Relaxed structures from a DFT study of Ar on Al's site at the 1/2⟨110⟩ edge dislocation in Al (Fm-3m)

They can include metastable forms and reference structures, such as a clean host or a free molecule. Learned potentials proposed many of the starting structures, and made any amorphous part.

The defect in the dipole's cell (Al743Ar), relaxed in PBEsol with the first 508 atoms held:
744
Lattice="44.2214 0 0 0.0733 27.8419 2.4589 0 0 9.8355" pbc="T T T"
Al 5.705 1.381 0.748
Al 17.616 1.38 0.744
Al 8.663 1.494 0.717
Al 11.652 1.538 0.703
Al 14.649 1.497 0.713
Al 41.128 0.952 0.814
Al 44.054 1.094 0.795
Al 2.763 1.239 0.775
Al 20.571 1.227 0.774
Al 29.549 7.71 0.784
Al 32.38 7.662 0.786
Al 35.214 7.672 0.785
Al 38.047 7.735 0.78
Al 26.724 7.805 0.781
Al 40.875 7.838 0.775
Al 23.913 7.932 0.781
Al 43.688 7.966 0.775
Al 2.254 8.104 0.787
Al 21.132 8.079 0.795
Al 18.395 8.247 0.841
Al 4.997 8.258 0.827
Al 7.69 8.405 0.917
Al 15.707 8.394 0.939
Al 10.361 8.413 1.019
Al 13.035 8.398 1.031
Al 7.086 3.719 1.524
Al 16.238 3.718 1.517
Al 10.112 3.793 1.476
Al 13.195 3.79 1.47
Al 39.597 3.172 1.621
Al 42.499 3.298 1.605
Al 1.188 3.435 1.587
Al 22.164 3.411 1.589
Al 4.118 3.578 1.564
Al 19.221 3.568 1.561
Al 30.992 10.008 1.591
Al 33.796 9.988 1.591
Al 36.602 10.023 1.591
Al 28.193 10.083 1.593
Al 39.405 10.11 1.591
Al 25.406 10.202 1.598
Al 42.198 10.234 1.595
Al 0.751 10.38 1.605
Al 22.637 10.352 1.61
Al 3.505 10.539 1.625
Al 19.889 10.521 1.634
Al 41.995 17.297 1.618
Al 0.529 17.454 1.637
Al 3.306 17.599 1.646
Al 20.097 17.596 1.641
Al 6.101 17.719 1.649
Al 17.312 17.719 1.646
Al 8.904 17.8 1.65
Al 11.71 17.828 1.65
Al 14.514 17.8 1.649
Al 6.241 10.697 1.658
Al 17.155 10.689 1.668
Al 8.977 10.79 1.696
Al 11.7 10.8 1.716
Al 14.421 10.78 1.704
Al 11.655 6.036 2.095
Al 8.524 6.027 2.199
Al 14.783 6.018 2.173
Al 5.454 5.922 2.335
Al 17.883 5.912 2.322
Al 32.364 5.342 2.441
Al 29.497 5.393 2.436
Al 35.23 5.352 2.439
Al 38.097 5.42 2.431
Al 26.625 5.492 2.425
Al 40.967 5.527 2.42
Al 23.745 5.62 2.411
Al 43.842 5.652 2.407
Al 2.512 5.784 2.388
Al 20.845 5.761 2.386
Al 37.968 12.394 2.403
Al 40.745 12.508 2.413
Al 24.095 12.63 2.425
Al 43.51 12.657 2.426
Al 2.047 12.819 2.445
Al 21.346 12.799 2.448
Al 1.468 26.739 2.443
Al 4.394 26.88 2.424
Al 19.069 26.879 2.423
Al 7.321 27.003 2.404
Al 16.133 27.007 2.401
Al 4.802 12.976 2.467
Al 18.598 12.964 2.473
Al 7.563 13.094 2.491
Al 10.326 13.146 2.512
Al 13.083 13.143 2.515
Al 15.841 13.085 2.497
Al 43.249 19.729 2.456
Al 1.818 19.867 2.466
Al 4.633 19.992 2.464
Al 18.784 19.995 2.46
Al 7.463 20.091 2.46
Al 10.297 20.148 2.455
Al 13.13 20.15 2.454
Al 15.961 20.096 2.456
Al 42.76 26.595 2.463
Al 22.045 1.147 3.245
Al 1.297 1.166 3.244
Al 4.233 1.311 3.221
Al 19.095 1.305 3.219
Al 7.181 1.444 3.191
Al 16.135 1.446 3.186
Al 10.153 1.526 3.166
Al 13.155 1.528 3.164
Al 30.964 7.679 3.245
Al 33.797 7.66 3.245
Al 36.631 7.697 3.241
Al 28.135 7.753 3.241
Al 39.463 7.782 3.236
Al 25.316 7.866 3.239
Al 42.284 7.9 3.233
Al 0.865 8.034 3.237
Al 22.517 8.003 3.244
Al 42.077 14.936 3.246
Al 42.591 1.023 3.263
Al 3.632 8.179 3.261
Al 19.757 8.16 3.271
Al 6.349 8.34 3.325
Al 17.047 8.333 3.343
Al 0.611 15.098 3.266
Al 20.027 15.244 3.281
Al 3.373 15.255 3.282
Al 6.145 15.385 3.292
Al 17.263 15.379 3.293
Al 8.927 15.467 3.3
Al 11.709 15.494 3.305
Al 14.488 15.464 3.302
Al 0.233 22.114 3.297
Al 3.112 22.243 3.283
Al 5.983 22.359 3.272
Al 8.851 22.444 3.263
Al 14.583 22.448 3.261
Al 17.453 22.364 3.269
Al 11.717 22.477 3.258
Al 9.027 8.428 3.433
Al 11.697 8.394 3.499
Al 14.37 8.41 3.452
Al 11.652 3.796 3.923
Al 2.65 3.506 4.036
Al 20.697 3.488 4.035
Al 17.735 3.647 4
Al 5.596 3.651 4.005
Al 8.59 3.769 3.958
Al 14.726 3.768 3.95
Al 32.394 9.991 4.05
Al 35.199 9.999 4.049
Al 38.005 10.061 4.05
Al 38.147 3.118 4.088
Al 41.047 3.233 4.072
Al 23.627 3.337 4.059
Al 43.952 3.366 4.055
Al 29.592 10.04 4.051
Al 26.798 10.138 4.054
Al 40.803 10.168 4.051
Al 24.019 10.274 4.062
Al 43.587 10.305 4.057
Al 21.261 10.434 4.079
Al 2.13 10.458 4.072
Al 4.874 10.62 4.099
Al 18.521 10.609 4.109
Al 15.787 10.747 4.146
Al 7.609 10.757 4.136
Al 43.371 17.377 4.088
Al 1.915 17.529 4.102
Al 4.702 17.663 4.107
Al 18.706 17.662 4.103
Al 7.502 17.765 4.108
Al 10.307 17.821 4.109
Al 13.113 17.821 4.108
Al 15.914 17.766 4.107
Al 42.873 24.327 4.119
Al 1.567 24.467 4.101
Al 4.472 24.598 4.084
Al 18.979 24.6 4.082
Al 7.372 24.71 4.068
Al 16.072 24.715 4.065
Al 10.271 24.779 4.057
Al 13.17 24.782 4.056
Al 10.341 10.801 4.169
Al 13.059 10.794 4.173
Al 10.096 6.039 4.586
Al 13.213 6.032 4.57
Al 6.968 5.985 4.738
Al 16.353 5.978 4.715
Al 19.376 5.836 4.822
Al 3.973 5.853 4.828
Al 11.724 27.094 4.846
Al 33.797 5.339 4.899
Al 28.062 5.438 4.89
Al 30.931 5.361 4.898
Al 36.663 5.38 4.894
Al 39.532 5.47 4.885
Al 25.187 5.554 4.878
Al 42.403 5.588 4.873
Al 1.063 5.718 4.858
Al 22.299 5.689 4.859
Al 39.358 12.445 4.867
Al 42.129 12.58 4.878
Al 0.669 12.738 4.894
Al 22.72 12.714 4.894
Al 3.424 12.899 4.914
Al 19.973 12.884 4.919
Al 6.181 13.042 4.938
Al 17.221 13.032 4.944
Al 0.419 19.799 4.922
Al 3.223 19.931 4.925
Al 6.047 20.046 4.921
Al 17.374 20.05 4.917
Al 8.88 20.126 4.916
Al 14.546 20.129 4.914
Al 11.713 20.156 4.913
Al 41.292 26.522 4.933
Al 44.226 26.667 4.911
Al 2.931 26.811 4.892
Al 20.538 26.804 4.893
Al 5.857 26.946 4.872
Al 17.601 26.947 4.871
Al 8.787 27.05 4.854
Al 14.664 27.054 4.852
Al 8.945 13.128 4.961
Al 14.462 13.121 4.967
Al 11.705 13.151 4.976
Al 8.663 1.494 5.635
Al 11.652 1.538 5.621
Al 14.649 1.497 5.631
Al 41.128 0.952 5.732
Al 44.054 1.094 5.713
Al 2.763 1.239 5.692
Al 20.571 1.227 5.692
Al 5.705 1.381 5.666
Al 17.616 1.38 5.662
Al 29.549 7.71 5.702
Al 32.38 7.662 5.704
Al 35.214 7.672 5.702
Al 38.047 7.735 5.698
Al 26.724 7.805 5.698
Al 40.875 7.838 5.693
Al 23.913 7.932 5.698
Al 43.688 7.966 5.693
Al 2.254 8.104 5.704
Al 21.132 8.079 5.712
Al 4.997 8.258 5.745
Al 40.7 14.858 5.694
Al 43.454 15.017 5.716
Al 1.99 15.178 5.734
Al 21.405 15.164 5.73
Al 4.758 15.325 5.746
Al 18.647 15.317 5.747
Al 1.674 22.179 5.749
Al 4.548 22.304 5.736
Al 18.89 22.308 5.734
Al 7.418 22.407 5.726
Al 16.018 22.412 5.723
Al 10.284 22.468 5.719
Al 13.15 22.47 5.718
Al 18.395 8.247 5.759
Al 7.69 8.405 5.835
Al 7.536 15.433 5.756
Al 15.876 15.428 5.757
Al 10.318 15.488 5.762
Al 13.099 15.486 5.763
Al 43.008 22.048 5.767
Al 10.361 8.413 5.937
Al 13.035 8.397 5.948
Al 15.707 8.394 5.856
Al 7.086 3.719 6.442
Al 16.238 3.718 6.435
Al 10.112 3.792 6.393
Al 13.195 3.789 6.388
Al 39.597 3.172 6.539
Al 42.499 3.298 6.522
Al 1.188 3.435 6.505
Al 22.164 3.411 6.507
Al 4.118 3.578 6.481
Al 19.221 3.568 6.479
Al 30.992 10.008 6.509
Al 33.796 9.988 6.508
Al 36.602 10.023 6.508
Al 28.193 10.083 6.511
Al 39.405 10.11 6.509
Al 25.406 10.202 6.516
Al 42.198 10.234 6.512
Al 0.751 10.38 6.522
Al 22.637 10.352 6.528
Al 3.505 10.539 6.543
Al 41.995 17.297 6.536
Al 5.922 24.658 6.534
Al 17.525 24.662 6.532
Al 8.822 24.752 6.52
Al 11.72 24.79 6.514
Al 14.621 24.756 6.518
Al 19.889 10.521 6.552
Al 6.241 10.697 6.576
Al 17.155 10.689 6.586
Al 8.977 10.79 6.614
Al 11.7 10.8 6.634
Al 14.421 10.78 6.622
Al 0.529 17.454 6.555
Al 3.306 17.599 6.564
Al 20.097 17.596 6.559
Al 6.101 17.719 6.567
Al 17.312 17.719 6.564
Al 8.904 17.8 6.567
Al 11.71 17.828 6.567
Al 14.514 17.8 6.566
Al 0.112 24.398 6.568
Al 3.02 24.534 6.551
Al 11.655 6.036 7.013
Al 8.525 6.027 7.116
Al 14.782 6.018 7.09
Al 17.883 5.912 7.24
Al 38.097 5.42 7.349
Al 26.625 5.492 7.343
Al 40.967 5.527 7.338
Al 23.745 5.62 7.328
Al 43.842 5.652 7.325
Al 2.512 5.784 7.306
Al 20.845 5.761 7.304
Al 5.454 5.922 7.253
Al 37.968 12.394 7.321
Al 40.745 12.508 7.331
Al 24.095 12.63 7.343
Al 43.51 12.657 7.344
Al 4.394 26.88 7.342
Al 19.069 26.879 7.341
Al 7.321 27.003 7.321
Al 16.133 27.007 7.319
Al 10.255 27.081 7.307
Al 13.195 27.084 7.307
Al 32.364 5.342 7.358
Al 29.497 5.393 7.354
Al 35.23 5.352 7.356
Al 2.047 12.819 7.362
Al 21.346 12.799 7.365
Al 4.802 12.976 7.385
Al 18.598 12.964 7.391
Al 7.563 13.094 7.408
Al 10.326 13.146 7.43
Al 13.083 13.143 7.433
Al 15.841 13.085 7.415
Al 43.249 19.729 7.374
Al 1.818 19.867 7.383
Al 4.633 19.992 7.382
Al 18.784 19.995 7.377
Al 7.463 20.091 7.377
Al 10.297 20.148 7.373
Al 13.13 20.15 7.372
Al 15.961 20.096 7.374
Al 42.76 26.595 7.38
Al 1.468 26.739 7.361
Al 4.233 1.311 8.139
Al 19.095 1.305 8.136
Al 7.181 1.444 8.108
Al 16.135 1.446 8.104
Al 10.153 1.526 8.083
Al 13.154 1.528 8.081
Al 42.591 1.023 8.18
Al 22.045 1.147 8.163
Al 1.297 1.166 8.161
Al 30.964 7.68 8.162
Al 33.797 7.66 8.162
Al 36.631 7.697 8.159
Al 28.135 7.753 8.158
Al 39.463 7.782 8.153
Al 25.316 7.866 8.156
Al 42.284 7.9 8.15
Al 0.865 8.034 8.155
Al 22.518 8.003 8.161
Al 3.632 8.179 8.178
Al 19.757 8.159 8.188
Al 6.349 8.34 8.242
Al 42.077 14.936 8.164
Al 0.611 15.098 8.184
Al 20.027 15.244 8.198
Al 3.373 15.255 8.199
Al 6.145 15.385 8.21
Al 17.263 15.379 8.211
Al 8.927 15.467 8.218
Al 11.709 15.494 8.223
Al 14.488 15.464 8.22
Al 0.233 22.114 8.215
Al 3.112 22.243 8.201
Al 5.983 22.359 8.19
Al 8.851 22.444 8.18
Al 14.583 22.448 8.178
Al 17.453 22.364 8.187
Al 11.717 22.477 8.176
Al 17.047 8.334 8.26
Al 9.026 8.428 8.35
Al 11.697 8.394 8.416
Al 14.37 8.41 8.369
Al 11.652 3.796 8.841
Al 17.735 3.647 8.917
Al 5.597 3.651 8.922
Al 8.59 3.769 8.875
Al 14.726 3.768 8.867
Al 38.147 3.118 9.005
Al 41.047 3.233 8.989
Al 23.627 3.337 8.976
Al 43.952 3.366 8.972
Al 2.649 3.506 8.953
Al 20.697 3.488 8.953
Al 29.592 10.04 8.968
Al 32.394 9.991 8.967
Al 35.199 9.999 8.967
Al 26.798 10.138 8.971
Al 38.005 10.061 8.967
Al 40.803 10.168 8.969
Al 24.019 10.274 8.979
Al 43.587 10.305 8.975
Al 21.261 10.434 8.996
Al 2.13 10.458 8.99
Al 4.874 10.62 9.017
Al 18.522 10.609 9.026
Al 43.371 17.377 9.005
Al 1.915 17.529 9.019
Al 4.702 17.663 9.024
Al 18.706 17.662 9.021
Al 7.502 17.765 9.025
Al 10.307 17.821 9.026
Al 13.113 17.821 9.025
Al 15.914 17.766 9.024
Al 42.874 24.327 9.037
Al 1.567 24.467 9.018
Al 4.472 24.598 9.001
Al 18.979 24.6 8.999
Al 7.372 24.71 8.985
Al 16.072 24.715 8.983
Al 10.271 24.779 8.975
Al 13.17 24.782 8.974
Al 15.787 10.747 9.063
Al 7.609 10.757 9.053
Al 10.341 10.801 9.086
Al 13.059 10.794 9.09
Al 10.095 6.039 9.503
Al 13.213 6.032 9.488
Al 16.352 5.978 9.631
Al 19.376 5.836 9.739
Al 3.973 5.853 9.745
Al 6.968 5.985 9.654
Al 33.797 5.339 9.816
Al 28.062 5.438 9.807
Al 30.931 5.361 9.815
Al 36.663 5.38 9.811
Al 39.532 5.47 9.802
Al 25.187 5.554 9.795
Al 42.403 5.588 9.79
Al 1.063 5.718 9.775
Al 22.299 5.689 9.777
Al 39.358 12.445 9.784
Al 42.129 12.58 9.795
Al 0.669 12.738 9.811
Al 22.72 12.714 9.812
Al 3.424 12.899 9.832
Al 19.973 12.884 9.837
Al 0.419 19.799 9.839
Al 3.223 19.932 9.842
Al 6.047 20.046 9.838
Al 17.374 20.05 9.834
Al 8.88 20.126 9.833
Al 14.546 20.129 9.831
Al 11.713 20.156 9.83
Al 44.226 26.667 9.828
Al 2.931 26.811 9.81
Al 20.538 26.804 9.81
Al 5.857 26.946 9.79
Al 17.601 26.948 9.788
Al 8.787 27.05 9.771
Al 11.724 27.094 9.764
Al 14.664 27.054 9.77
Al 6.181 13.042 9.855
Al 17.221 13.032 9.861
Al 8.945 13.128 9.878
Al 14.462 13.122 9.884
Al 11.705 13.151 9.893
Al 41.292 26.522 9.85
Al 40.7 14.858 10.611
Al 43.454 15.017 10.633
Al 21.405 15.164 10.648
Al 7.418 22.407 10.643
Al 16.018 22.412 10.64
Al 10.284 22.468 10.636
Al 13.15 22.47 10.635
Al 1.99 15.178 10.651
Al 4.758 15.325 10.664
Al 18.647 15.317 10.664
Al 7.536 15.433 10.673
Al 15.876 15.428 10.674
Al 10.318 15.488 10.68
Al 13.099 15.486 10.681
Al 43.008 22.048 10.684
Al 1.674 22.179 10.666
Al 4.548 22.304 10.654
Al 18.89 22.308 10.651
Al 17.525 24.662 11.449
Al 8.822 24.751 11.437
Al 11.72 24.79 11.431
Al 14.621 24.756 11.435
Al 0.112 24.398 11.485
Al 3.02 24.534 11.468
Al 5.922 24.658 11.452
Al 10.255 27.081 12.225
Al 13.195 27.084 12.224
Al 29.425 0.75 0.79
Al 32.342 0.685 0.803
Al 35.307 0.784 0.827
Al 26.456 0.932 0.795
Al 38.226 0.858 0.824
Al 23.512 1.08 0.79
Al 30.904 3.037 1.617
Al 33.792 3.022 1.625
Al 28.014 3.127 1.609
Al 36.702 3.094 1.628
Al 25.09 3.271 1.602
Al 31.041 16.905 1.59
Al 33.771 16.966 1.566
Al 36.505 17.031 1.593
Al 28.305 17.075 1.59
Al 39.242 17.153 1.609
Al 25.584 17.267 1.62
Al 22.848 17.438 1.632
Al 32.409 19.311 2.337
Al 32.404 12.31 2.408
Al 35.19 12.326 2.405
Al 29.621 12.361 2.412
Al 26.849 12.475 2.415
Al 29.729 19.308 2.378
Al 35.065 19.329 2.375
Al 37.747 19.448 2.418
Al 27.066 19.54 2.432
Al 40.476 19.577 2.446
Al 30.939 26.161 2.442
Al 24.935 26.589 2.448
Al 21.996 26.734 2.441
Al 24.339 19.708 2.452
Al 21.575 19.862 2.46
Al 34.03 26.324 2.499
Al 27.871 26.438 2.458
Al 36.946 26.387 2.492
Al 39.857 26.478 2.48
Al 30.886 0.715 3.243
Al 31.024 14.645 3.236
Al 33.788 14.644 3.217
Al 36.559 14.69 3.223
Al 28.267 14.756 3.233
Al 39.318 14.798 3.234
Al 25.513 14.903 3.243
Al 33.808 0.71 3.272
Al 27.953 0.828 3.25
Al 36.768 0.815 3.288
Al 39.685 0.906 3.279
Al 24.982 1.006 3.255
Al 22.773 15.076 3.264
Al 38.739 21.856 3.334
Al 26.022 21.952 3.303
Al 41.605 21.97 3.309
Al 23.166 22.109 3.291
Al 20.309 22.245 3.279
Al 35.856 21.753 3.388
Al 28.962 21.776 3.473
Al 32.767 21.737 3.661
Al 32.396 16.984 4.029
Al 35.14 16.98 4.043
Al 32.347 3.014 4.085
Al 35.242 3.045 4.084
Al 29.463 3.068 4.075
Al 26.556 3.192 4.063
Al 29.681 17.038 4.05
Al 37.872 17.09 4.061
Al 26.945 17.168 4.067
Al 40.614 17.223 4.074
Al 24.216 17.351 4.086
Al 21.471 17.519 4.096
Al 30.874 23.84 4.079
Al 27.641 24.167 4.137
Al 39.998 24.2 4.13
Al 24.772 24.323 4.112
Al 21.871 24.465 4.096
Al 34.268 24.028 4.185
Al 37.115 24.107 4.159
Al 33.731 19.296 4.812
Al 31.069 19.49 4.754
Al 31.012 12.324 4.87
Al 33.799 12.311 4.864
Al 28.231 12.412 4.869
Al 36.582 12.353 4.863
Al 25.467 12.546 4.877
Al 28.399 19.419 4.882
Al 36.399 19.388 4.86
Al 39.103 19.515 4.895
Al 25.701 19.622 4.904
Al 41.854 19.647 4.913
Al 22.961 19.791 4.92
Al 20.18 19.931 4.919
Al 32.452 26.199 4.868
Al 29.43 26.284 4.861
Al 38.396 26.432 4.943
Al 26.405 26.517 4.921
Al 23.472 26.661 4.902
Al 35.48 26.355 4.968
Al 29.426 0.743 5.713
Al 32.341 0.679 5.73
Al 35.285 0.753 5.736
Al 26.47 0.913 5.707
Al 38.223 0.854 5.745
Al 23.513 1.078 5.71
Al 32.409 14.633 5.675
Al 29.641 14.689 5.684
Al 35.176 14.656 5.678
Al 37.94 14.74 5.689
Al 26.885 14.82 5.694
Al 24.144 14.989 5.713
Al 21.739 22.179 5.743
Al 37.287 21.814 5.825
Al 27.465 21.866 5.777
Al 40.172 21.912 5.778
Al 24.611 22.038 5.76
Al 34.419 21.727 5.865
Al 30.905 21.806 6.175
Al 30.905 3.026 6.54
Al 33.792 3.018 6.543
Al 28.013 3.122 6.527
Al 36.698 3.086 6.543
Al 25.092 3.266 6.517
Al 31.038 16.996 6.471
Al 33.771 16.958 6.491
Al 36.505 17.035 6.512
Al 28.309 17.084 6.516
Al 39.242 17.155 6.526
Al 25.584 17.266 6.538
Al 29.213 24.035 6.456
Al 32.647 23.95 6.461
Al 22.849 17.439 6.552
Al 26.248 24.246 6.595
Al 38.551 24.153 6.6
Al 41.442 24.265 6.589
Al 23.327 24.394 6.56
Al 20.423 24.536 6.55
Al 35.626 24.072 6.659
Al 32.372 19.328 7.235
Al 32.405 12.305 7.321
Al 35.194 12.32 7.322
Al 29.618 12.357 7.324
Al 26.845 12.467 7.33
Al 35.039 19.345 7.295
Al 29.75 19.39 7.293
Al 27.067 19.539 7.349
Al 37.734 19.454 7.34
Al 30.943 26.255 7.286
Al 40.471 19.578 7.363
Al 24.344 19.713 7.375
Al 21.578 19.863 7.378
Al 33.941 26.266 7.404
Al 27.931 26.396 7.363
Al 36.939 26.383 7.414
Al 39.852 26.479 7.396
Al 24.937 26.585 7.37
Al 22.001 26.734 7.358
Al 31.025 14.641 8.127
Al 33.8 14.619 8.132
Al 28.251 14.727 8.143
Al 36.559 14.695 8.143
Al 30.884 0.689 8.185
Al 33.807 0.703 8.183
Al 27.955 0.82 8.159
Al 36.755 0.805 8.196
Al 39.682 0.905 8.197
Al 24.993 0.999 8.164
Al 39.318 14.798 8.15
Al 25.512 14.908 8.163
Al 22.772 15.076 8.181
Al 28.882 21.808 8.176
Al 32.961 21.752 8.219
Al 26.025 21.967 8.237
Al 41.603 21.97 8.229
Al 23.166 22.111 8.21
Al 20.31 22.245 8.198
Al 35.838 21.772 8.328
Al 38.739 21.858 8.254
Al 30.911 23.952 8.683
Al 32.422 16.913 8.927
Al 29.656 16.955 8.941
Al 32.349 3.014 9.001
Al 35.241 3.046 9
Al 29.46 3.07 8.992
Al 26.557 3.193 8.978
Al 35.137 16.996 8.961
Al 37.869 17.092 8.978
Al 26.948 17.184 8.987
Al 40.612 17.223 8.992
Al 24.219 17.356 9.002
Al 21.472 17.519 9.013
Al 27.791 24.145 9.046
Al 39.993 24.202 9.05
Al 24.787 24.325 9.024
Al 21.876 24.466 9.013
Al 34.057 24.018 9.13
Al 37.087 24.107 9.071
Al 31.062 19.117 9.727
Al 33.686 19.372 9.71
Al 31.012 12.329 9.781
Al 33.801 12.302 9.782
Al 28.228 12.402 9.786
Al 36.583 12.354 9.781
Al 25.466 12.546 9.795
Al 36.379 19.388 9.775
Al 28.431 19.471 9.773
Al 39.099 19.512 9.811
Al 25.718 19.628 9.825
Al 41.852 19.648 9.83
Al 22.965 19.79 9.834
Al 20.182 19.93 9.837
Al 32.405 26.169 9.848
Al 29.469 26.252 9.813
Al 26.427 26.495 9.818
Al 23.468 26.661 9.822
Al 35.452 26.325 9.862
Al 38.398 26.428 9.865
Al 32.413 14.617 10.592
Al 29.637 14.669 10.602
Al 35.177 14.656 10.597
Al 37.941 14.739 10.604
Al 26.883 14.817 10.611
Al 24.144 14.99 10.63
Al 37.277 21.807 10.734
Al 27.504 21.878 10.728
Al 40.165 21.911 10.698
Al 24.61 22.035 10.672
Al 21.742 22.177 10.661
Ar 30.951 21.835 10.75
Al 34.319 21.74 10.884
Al 35.674 24.066 11.531
Al 38.554 24.148 11.516
Al 26.209 24.248 11.478
Al 41.443 24.263 11.502
Al 23.319 24.393 11.476
Al 20.422 24.535 11.464
Al 29.087 24.096 11.592
Al 32.776 24.021 11.692
